Relaxed structures from a DFT study of these cases:
- Ru (P63/mmc)
- pseudomorphic Ru on Pd(111)

They can include metastable forms and reference structures, such as a clean host or a free molecule. Learned potentials proposed many of the starting structures, and made any amorphous part.

Whole layers (Pd8Ru, net moment 0.8 μB), relaxed in r2SCAN+rVV10 with the first 2 atoms held:
9
Lattice="2.7509 0 0 1.3755 2.3824 0 0 0 37.7" pbc="T T F"
Pd 1.375 0.794 2
Pd 2.751 1.588 4.246
Pd 1.376 2.382 6.486
Pd 1.376 0.793 8.735
Pd 2.752 1.587 10.985
Pd 1.377 2.381 13.237
Pd 1.378 0.793 15.496
Pd 2.755 1.586 17.767
Ru 1.379 2.38 19.926

Whole layers (Pd8Ru, net moment 5.2 μB), relaxed in r2SCAN+rVV10 with the first 2 atoms held:
9
Lattice="2.7509 0 0 1.3755 2.3824 0 0 0 37.7" pbc="T T F"
Pd 1.375 0.794 2
Pd 2.751 1.588 4.246
Pd 0 0 6.486
Pd 1.375 0.794 8.735
Pd 2.751 1.589 10.984
Pd 2.751 0.001 13.236
Pd 1.375 0.795 15.495
Pd 2.751 1.589 17.778
Ru 1.375 0.796 19.955

Whole layers (Pd8Ru), relaxed in PBEsol with the first 2 atoms held:
9
Lattice="2.7403 0 0 1.3701 2.3732 0 0 0 37.5545" pbc="T T F"
Pd 1.37 0.791 1.992
Pd 2.74 1.582 4.23
Pd 1.371 2.373 6.46
Pd 1.372 0.79 8.694
Pd 2.743 1.581 10.932
Pd 1.373 2.372 13.175
Pd 1.373 0.789 15.423
Pd 2.744 1.58 17.668
Ru 1.374 2.371 19.778

Whole layers (Pd8Ru), relaxed in rev-vdW-DF2 with the first 2 atoms held:
9
Lattice="2.769 0 0 1.3845 2.3981 0 0 0 37.9481" pbc="T T F"
Pd 1.385 0.799 2.013
Pd 2.769 1.599 4.274
Pd 0 0 6.527
Pd 1.385 0.799 8.785
Pd 2.769 1.599 11.046
Pd 1.385 2.398 13.312
Pd 1.385 0.799 15.583
Pd 2.77 1.598 17.85
Ru 1.385 2.398 19.978

Whole layers (Pd8Ru, net moment 1.7 μB), relaxed in RPBE with the first 2 atoms held:
9
Lattice="2.8144 0 0 1.4072 2.4373 0 0 0 38.5694" pbc="T T F"
Pd 1.407 0.812 2.046
Pd 2.814 1.625 4.344
Pd 0 0 6.632
Pd 1.407 0.812 8.93
Pd 2.814 1.625 11.23
Pd 0 0 13.534
Pd 1.407 0.812 15.845
Pd 2.814 1.625 18.148
Ru 0 0 20.29

Whole layers (Pd8Ru2), relaxed in PBEsol with the first 2 atoms held:
10
Lattice="2.7403 0 0 1.3701 2.3732 0 0 0 37.5545" pbc="T T F"
Pd 1.37 0.791 1.992
Pd 2.74 1.582 4.23
Pd 2.74 0 6.46
Pd 1.369 0.792 8.693
Pd 2.738 1.583 10.928
Pd 2.738 0.001 13.168
Pd 1.367 0.792 15.415
Pd 2.737 1.583 17.675
Ru 2.737 0.001 19.857
Ru 2.738 1.583 21.833

Whole layers (Pd8Ru2), relaxed in rev-vdW-DF2 with the first 2 atoms held:
10
Lattice="2.769 0 0 1.3845 2.3981 0 0 0 37.9481" pbc="T T F"
Pd 1.385 0.799 2.013
Pd 2.769 1.599 4.274
Pd 0 0 6.527
Pd 1.384 0.799 8.784
Pd 2.769 1.599 11.042
Pd 2.768 0 13.305
Pd 1.384 0.8 15.576
Pd 2.768 1.599 17.859
Ru 2.768 0 20.059
Ru 2.768 1.599 22.043

Whole layers (Pd8Ru2, net moment 2 μB), relaxed in RPBE with the first 2 atoms held:
10
Lattice="2.8144 0 0 1.4072 2.4373 0 0 0 38.5694" pbc="T T F"
Pd 1.407 0.812 2.046
Pd 2.814 1.625 4.344
Pd 2.812 0.001 6.635
Pd 1.403 0.814 8.934
Pd 2.808 1.627 11.233
Pd 2.807 0.003 13.536
Pd 1.399 0.816 15.847
Pd 2.805 1.629 18.171
Ru 2.805 0.004 20.395
Ru 2.805 1.629 22.377

Whole layers (Pd8Ru2, net moment 2.8 μB), relaxed in r2SCAN+rVV10 with the first 2 atoms held:
10
Lattice="2.7509 0 0 1.3755 2.3824 0 0 0 37.7" pbc="T T F"
Pd 1.375 0.794 2
Pd 2.751 1.588 4.246
Pd 2.75 0.001 6.486
Pd 1.374 0.795 8.735
Pd 2.749 1.59 10.984
Pd 2.749 0.002 13.236
Pd 1.373 0.796 15.498
Pd 2.748 1.591 17.771
Ru 2.747 0.003 20.003
Ru 1.371 0.798 21.984

Whole layers (Pd8Ru2, net moment 3.1 μB), relaxed in r2SCAN+rVV10 with the first 2 atoms held:
10
Lattice="2.7509 0 0 1.3755 2.3824 0 0 0 37.7" pbc="T T F"
Pd 1.375 0.794 2
Pd 2.751 1.588 4.246
Pd 1.376 2.382 6.486
Pd 1.376 0.794 8.734
Pd 2.752 1.588 10.983
Pd 1.377 2.382 13.234
Pd 1.377 0.793 15.494
Pd 2.753 1.587 17.765
Ru 1.377 2.381 19.958
Ru 2.753 1.587 21.93

Whole layers (Pd8Ru2, net moment 2.9 μB), relaxed in r2SCAN+rVV10 with the first 2 atoms held:
10
Lattice="2.7509 0 0 1.3755 2.3824 0 0 0 37.7" pbc="T T F"
Pd 1.375 0.794 2
Pd 2.751 1.588 4.246
Pd 1.377 2.381 6.486
Pd 1.379 0.791 8.734
Pd 2.756 1.584 10.984
Pd 1.382 2.377 13.235
Pd 1.383 0.787 15.493
Pd 2.76 1.58 17.767
Ru 1.386 0.785 19.963
Ru 2.762 1.579 21.934

Whole layers (Pd8Ru2, net moment 2.8 μB), relaxed in r2SCAN+rVV10 with the first 2 atoms held:
10
Lattice="2.7509 0 0 1.3755 2.3824 0 0 0 37.7" pbc="T T F"
Pd 1.375 0.794 2
Pd 2.751 1.588 4.246
Pd 0 0 6.486
Pd 1.375 0.794 8.735
Pd 2.751 1.588 10.984
Pd 0 0 13.236
Pd 1.375 0.794 15.493
Pd 2.751 1.588 17.777
Ru 1.376 0.794 20.014
Ru 0 0 21.993

Whole layers (Pd8Ru3), relaxed in PBEsol with the first 2 atoms held:
11
Lattice="2.7403 0 0 1.3701 2.3732 0 0 0 37.5545" pbc="T T F"
Pd 1.37 0.791 1.992
Pd 2.74 1.582 4.23
Pd 2.74 0 6.459
Pd 1.369 0.791 8.693
Pd 2.739 1.582 10.928
Pd 2.738 0 13.168
Pd 1.368 0.791 15.416
Pd 2.738 1.582 17.676
Ru 2.738 0 19.863
Ru 2.738 1.582 21.914
Ru 2.738 0 23.933

Whole layers (Pd8Ru3, net moment 0.1 μB), relaxed in rev-vdW-DF2 with the first 2 atoms held:
11
Lattice="2.769 0 0 1.3845 2.3981 0 0 0 37.9481" pbc="T T F"
Pd 1.385 0.799 2.013
Pd 2.769 1.599 4.274
Pd 0.001 0 6.527
Pd 1.386 0.799 8.786
Pd 2.771 1.598 11.044
Pd 1.387 2.398 13.308
Pd 1.387 0.799 15.581
Pd 2.772 1.598 17.865
Ru 1.387 2.398 20.067
Ru 2.772 1.598 22.128
Ru 1.388 2.398 24.157

Whole layers (Pd8Ru3, net moment 2 μB), relaxed in RPBE with the first 2 atoms held:
11
Lattice="2.8144 0 0 1.4072 2.4373 0 0 0 38.5694" pbc="T T F"
Pd 1.407 0.812 2.046
Pd 2.814 1.625 4.344
Pd 0 0 6.632
Pd 1.405 0.813 8.929
Pd 2.811 1.625 11.226
Pd 2.81 0 13.526
Pd 1.402 0.813 15.837
Pd 2.809 1.625 18.161
Ru 2.808 0 20.383
Ru 2.808 1.625 22.45
Ru 2.808 0 24.482

Whole layers (Pd8Ru3, net moment 3.1 μB), relaxed in r2SCAN+rVV10 with the first 2 atoms held:
11
Lattice="2.7509 0 0 1.3755 2.3824 0 0 0 37.7" pbc="T T F"
Pd 1.375 0.794 2
Pd 2.751 1.588 4.246
Pd 1.376 2.382 6.486
Pd 1.376 0.794 8.735
Pd 2.751 1.587 10.983
Pd 1.376 2.381 13.235
Pd 1.376 0.793 15.493
Pd 2.751 1.587 17.762
Ru 1.376 2.381 19.982
Ru 1.376 0.793 22.094
Ru 2.751 1.587 24.158

Whole layers (Pd8Ru3, net moment 3 μB), relaxed in r2SCAN+rVV10 with the first 2 atoms held:
11
Lattice="2.7509 0 0 1.3755 2.3824 0 0 0 37.7" pbc="T T F"
Pd 1.375 0.794 2
Pd 2.751 1.588 4.246
Pd 0 0 6.486
Pd 1.375 0.794 8.735
Pd 2.751 1.588 10.984
Pd 0 0 13.234
Pd 1.375 0.794 15.494
Pd 2.751 1.588 17.763
Ru 0 0 19.994
Ru 1.376 0.794 22.055
Ru 0 0 24.072

Whole layers (Pd8Ru3, net moment 2.9 μB), relaxed in r2SCAN+rVV10 with the first 2 atoms held:
11
Lattice="2.7509 0 0 1.3755 2.3824 0 0 0 37.7" pbc="T T F"
Pd 1.375 0.794 2
Pd 2.751 1.588 4.246
Pd 0 0 6.486
Pd 1.375 0.794 8.735
Pd 2.751 1.588 10.983
Pd 0 0 13.235
Pd 1.376 0.794 15.496
Pd 2.752 1.588 17.767
Ru 1.376 2.382 19.959
Ru 2.752 1.588 22.009
Ru 1.376 2.382 24.028

Whole layers (Pd8Ru3, net moment 3 μB), relaxed in r2SCAN+rVV10 with the first 2 atoms held:
11
Lattice="2.7509 0 0 1.3755 2.3824 0 0 0 37.7" pbc="T T F"
Pd 1.375 0.794 2
Pd 2.751 1.588 4.246
Pd 0 0 6.486
Pd 1.376 0.795 8.735
Pd 2.752 1.589 10.984
Pd 0.001 0.001 13.236
Pd 1.376 0.795 15.497
Pd 2.752 1.59 17.768
Ru 0.001 0.001 19.952
Ru 2.752 1.59 22.051
Ru 1.376 0.795 24.119

Whole layers (Pd8Ru3, net moment 2.9 μB), relaxed in r2SCAN+rVV10 with the first 2 atoms held:
11
Lattice="2.7509 0 0 1.3755 2.3824 0 0 0 37.7" pbc="T T F"
Pd 1.375 0.794 2
Pd 2.751 1.588 4.246
Pd 1.376 2.382 6.486
Pd 1.376 0.794 8.735
Pd 2.752 1.587 10.985
Pd 1.377 2.381 13.237
Pd 1.378 0.793 15.494
Pd 2.754 1.587 17.771
Ru 1.379 0.793 19.96
Ru 2.754 1.587 22.053
Ru 1.378 2.381 24.125

Whole layers (Pd8Ru3, net moment 2.9 μB), relaxed in r2SCAN+rVV10 with the first 2 atoms held:
11
Lattice="2.7509 0 0 1.3755 2.3824 0 0 0 37.7" pbc="T T F"
Pd 1.375 0.794 2
Pd 2.751 1.588 4.246
Pd 0 0 6.485
Pd 1.376 0.794 8.734
Pd 2.751 1.588 10.983
Pd 0 0 13.235
Pd 1.376 0.794 15.493
Pd 2.751 1.588 17.773
Ru 1.376 0.794 19.97
Ru 2.751 1.588 22.016
Ru 1.376 0.794 24.036

Whole layers (Pd8Ru3, net moment 2.9 μB), relaxed in r2SCAN+rVV10 with the first 2 atoms held:
11
Lattice="2.7509 0 0 1.3755 2.3824 0 0 0 37.7" pbc="T T F"
Pd 1.375 0.794 2
Pd 2.751 1.588 4.246
Pd 1.375 2.382 6.487
Pd 1.375 0.794 8.737
Pd 2.75 1.588 10.987
Pd 1.375 2.381 13.239
Pd 1.375 0.793 15.495
Pd 2.75 1.587 17.78
Ru 1.374 0.793 20.015
Ru 4.125 2.381 22.074
Ru 1.374 0.793 24.091

Whole layers (Pd8Ru3, net moment 2.9 μB), relaxed in r2SCAN+rVV10 with the first 2 atoms held:
11
Lattice="2.7509 0 0 1.3755 2.3824 0 0 0 37.7" pbc="T T F"
Pd 1.375 0.794 2
Pd 2.751 1.588 4.246
Pd 0 0 6.486
Pd 1.376 0.794 8.736
Pd 2.751 1.588 10.985
Pd 1.376 2.382 13.237
Pd 1.376 0.794 15.492
Pd 2.752 1.588 17.774
Ru 1.377 0.794 19.998
Ru 1.376 2.382 22.108
Ru 2.752 1.588 24.172

Whole layers (Pd8Ru, net moment 0.6 μB), relaxed in r2SCAN+rVV10 with the first 2 atoms held:
9
Lattice="2.7509 0 0 1.3755 2.3824 0 0 0 37.7" pbc="T T F"
Pd 1.375 0.794 2
Pd 2.751 1.588 4.246
Pd 2.75 0.001 6.485
Pd 1.373 0.795 8.733
Pd 2.747 1.59 10.985
Pd 2.746 0.003 13.25
Pd 1.37 0.797 15.522
Ru 2.745 1.592 17.697
Pd 2.745 0.003 19.886

Whole layers (Pd8Ru, net moment 2.1 μB), relaxed in r2SCAN+rVV10 with the first 2 atoms held:
9
Lattice="2.7509 0 0 1.3755 2.3824 0 0 0 37.7" pbc="T T F"
Pd 1.375 0.794 2
Pd 2.751 1.588 4.246
Pd 2.751 0 6.484
Pd 1.375 0.795 8.733
Pd 2.75 1.59 10.986
Pd 2.749 0.002 13.247
Pd 1.374 0.796 15.515
Ru 2.749 1.59 17.633
Pd 1.374 0.796 19.791

Whole layers (Pd8Ru), relaxed in PBEsol with the first 2 atoms held:
9
Lattice="2.7403 0 0 1.3701 2.3732 0 0 0 37.5545" pbc="T T F"
Pd 1.37 0.791 1.992
Pd 2.74 1.582 4.23
Pd 0 0 6.459
Pd 1.37 0.791 8.695
Pd 2.74 1.582 10.936
Pd 0 0 13.183
Pd 1.37 0.791 15.441
Ru 2.741 1.582 17.56
Pd 1.371 2.373 19.717

Whole layers (Pd8Ru), relaxed in rev-vdW-DF2 with the first 2 atoms held:
9
Lattice="2.769 0 0 1.3845 2.3981 0 0 0 37.9481" pbc="T T F"
Pd 1.385 0.799 2.013
Pd 2.769 1.599 4.274
Pd 0 0 6.526
Pd 1.385 0.799 8.786
Pd 2.769 1.599 11.051
Pd 0 0 13.321
Pd 1.385 0.799 15.601
Ru 2.769 1.599 17.735
Pd 0 0 19.909

Whole layers (Pd8Ru, net moment 1.5 μB), relaxed in RPBE with the first 2 atoms held:
9
Lattice="2.8144 0 0 1.4072 2.4373 0 0 0 38.5694" pbc="T T F"
Pd 1.407 0.812 2.046
Pd 2.814 1.625 4.344
Pd 0 0 6.631
Pd 1.407 0.812 8.929
Pd 2.814 1.625 11.233
Pd 0 0 13.543
Pd 1.407 0.812 15.864
Ru 2.815 1.625 18.013
Pd 0 0 20.206
